Relaxed surfaces of YCdCl2O3H3 (P21/m)

Miller indices refer to the conventional cell with roughly a = 6.2 Å, b = 3.6 Å, c = 25.1 Å, beta = 84.3°. A slab's termination, or an adsorbate's site, needn't be the most stable one. Unless it was free, the lattice is the bulk crystal's, which may come from another functional.

A (001) slab (4 Cd, 8 Cl, 12 H, 12 O and 4 Y atoms), relaxed in r2SCAN+rVV10:
40
Lattice="3.5933 0 0 0 6.2573 0 0 0 37.323" pbc="T T F"
Cl 2.695 1.321 7.518
Cl 0.898 4.39 7.558
Cd 0.898 0.252 9.04
Cd 2.695 3.373 9.132
O 2.695 5.482 10.115
O 0.898 2.323 10.18
H 0.898 2.113 11.119
H 2.695 5.606 11.068
Cl 0.898 0.289 12.915
H 0.898 3.781 13.498
H 2.695 2.085 14.071
O 0.898 4.035 14.431
Y 2.695 5.654 14.83
O 2.695 1.763 14.979
O 0.898 0.112 16.131
Y 0.898 2.512 16.22
O 2.695 4.052 16.512
H 0.898 6.002 17.027
H 2.695 4.374 17.426
Cl 2.695 1.6 18.238
Cl 0.898 4.658 19.085
H 0.898 1.883 19.897
H 2.695 0.256 20.296
O 0.898 2.205 20.811
Y 2.695 3.745 21.103
O 2.695 6.145 21.192
O 0.898 4.495 22.344
Y 0.898 0.604 22.493
O 2.695 2.222 22.892
H 0.898 4.172 23.252
H 2.695 2.476 23.825
Cl 2.695 5.968 24.408
H 2.695 4.144 26.204
H 0.898 0.652 26.255
O 2.695 3.934 27.143
O 0.898 0.776 27.208
Cd 0.898 2.884 28.191
Cd 2.695 6.005 28.283
Cl 2.695 1.867 29.765
Cl 0.898 4.937 29.805

A (001) slab (8 Cd, 16 Cl, 24 H, 24 O and 8 Y atoms), relaxed in r2SCAN+rVV10 with the first 42 atoms held:
80
Lattice="3.5933 0 0 0 6.2573 0 0 0 62.2969" pbc="T T F"
Cl 2.695 1.58 18.247
Cl 0.898 4.677 19.076
H 0.898 1.951 19.88
H 2.695 0.294 20.265
O 0.898 2.265 20.791
Y 2.695 3.798 21.094
O 2.695 6.193 21.161
O 0.898 4.55 22.319
Y 0.898 0.657 22.447
O 2.695 2.269 22.862
H 0.898 4.249 23.23
H 2.695 2.511 23.792
Cl 2.695 6.028 24.35
H 2.695 4.227 26.092
H 0.898 0.722 26.154
O 2.695 4.005 27.023
O 0.898 0.855 27.101
Cd 0.898 2.962 28.065
Cd 2.695 6.086 28.18
Cl 2.695 1.952 29.64
Cl 0.898 5.011 29.673
Cl 2.695 4.028 32.624
Cl 0.898 0.83 32.657
Cd 0.898 2.952 34.117
Cd 2.695 6.077 34.232
O 2.695 1.926 35.196
O 0.898 5.033 35.274
H 2.695 2.06 36.143
H 0.898 4.811 36.205
Cl 0.898 3.011 37.947
H 0.898 0.27 38.505
H 2.695 4.79 39.067
O 0.898 0.512 39.435
Y 2.695 2.125 39.85
O 2.695 4.489 39.978
O 0.898 2.846 41.136
Y 0.898 5.241 41.202
O 2.695 0.517 41.506
H 0.898 2.488 42.032
H 2.695 0.831 42.417
Cl 2.695 4.362 43.22
Cl 0.898 1.201 44.05
Cl 2.695 1.271 7.525
Cl 0.898 4.342 7.561
Cd 0.898 0.203 9.047
Cd 2.695 3.326 9.136
O 2.695 5.433 10.118
O 0.898 2.278 10.185
H 0.898 2.085 11.128
H 2.695 5.563 11.071
Cl 0.898 0.243 12.915
H 0.898 3.741 13.498
H 2.695 2.045 14.068
O 0.898 3.994 14.43
Y 2.695 5.614 14.831
O 2.695 1.722 14.976
O 0.898 0.075 16.134
Y 0.898 2.472 16.217
O 2.695 4.015 16.509
H 0.898 5.962 17.03
H 2.695 4.337 17.422
H 0.898 4.701 44.874
H 2.695 3.077 45.267
O 0.898 5.024 45.788
Y 2.695 0.309 46.08
O 2.695 2.706 46.162
O 0.898 1.059 47.321
Y 0.898 3.425 47.466
O 2.695 5.045 47.866
H 0.898 0.736 48.229
H 2.695 5.298 48.799
Cl 2.695 2.539 49.382
H 2.695 0.696 51.169
H 0.898 3.475 51.226
O 2.695 0.503 52.112
O 0.898 3.605 52.179
Cd 0.898 5.713 53.161
Cd 2.695 2.579 53.25
Cl 2.695 4.696 54.735
Cl 0.898 1.51 54.772
